Relaxed point defects in Sn6RhIr3S6 (R-3)

Each is one defect in a periodic cell, named by the atoms that it adds and removes. Nearby atoms may have rearranged, and its site needn't be the most stable one. Unless it was free, the lattice is the bulk crystal's, which may come from another functional.

One S vacancy (Ir12Rh4S23Sn24), relaxed in r2SCAN:
63
Lattice="6.1881 10.7181 0 6.1881 -10.7181 0 6.1881 3.5727 -10.1056" pbc="T T T"
Sn 13.524 8.898 -10.1
Sn 11.183 -1.711 -10.012
Sn 14.464 -0.175 -10.028
Sn 11.498 1.873 -10.016
Sn 11.542 11.535 -9.214
Sn 9.193 4.273 -9.135
Sn 16.471 5.812 -9.149
Ir 12.414 -3.568 -8.714
Ir 9.28 1.756 -8.719
Ir 15.457 1.819 -8.728
S 9.299 -0.717 -8.571
S 13.298 3.023 -8.584
Rh 12.424 7.104 -8.645
S 8.372 8.436 -8.571
S 10.221 -6.948 -7.596
S 7.1 1.62 -7.614
S 7.446 5.35 -7.602
S 14.558 6.903 -7.559
S 11.143 5.353 -7.534
S 11.455 -3.03 -6.568
S 10.215 2.292 -6.57
S 9.294 11.417 -6.589
Ir 9.258 -1.831 -6.455
Rh 6.193 3.578 -6.458
Ir 12.352 3.543 -6.439
Ir 9.215 8.984 -6.415
Sn 6.777 -0.918 -6.234
Sn 8.301 -5.846 -6.009
Sn 9.391 6.46 -6.016
Sn 13.227 -1.894 -5.121
Sn 10.234 0.15 -5.142
Sn 13.578 1.685 -5.143
Sn 5.041 1.836 -4.986
Sn 8.263 3.394 -4.971
Sn 5.302 5.443 -4.959
Sn 9.147 -2.89 -4.104
Sn 11.484 4.184 -4.079
Sn 10.25 9.389 -4.083
Ir 9.276 -5.403 -3.653
Ir 6.225 -0.04 -3.698
Rh 12.349 0.006 -3.657
Ir 9.264 5.375 -3.653
S 8.321 1.242 -3.569
S 3.141 2.841 -3.537
S 7.114 6.579 -3.529
S 7.424 -1.81 -2.558
S 7.104 -5.549 -2.545
S 11.108 -1.775 -2.529
S 2.151 -0.174 -2.49
S 11.449 1.955 -2.509
S 10.222 7.329 -2.546
S 5.281 0.547 -1.533
S 9.234 4.305 -1.501
S 4.038 5.872 -1.513
Rh 6.191 -3.58 -1.399
Ir 3.138 1.778 -1.378
Ir 9.279 1.828 -1.403
Ir 6.168 7.152 -1.4
Sn 7.096 -7.77 -0.965
Sn 2.131 -2.243 -0.986
Sn 9.354 -0.697 -1
Sn 7.065 1.695 -0.096
Sn 4.151 3.756 -0.037
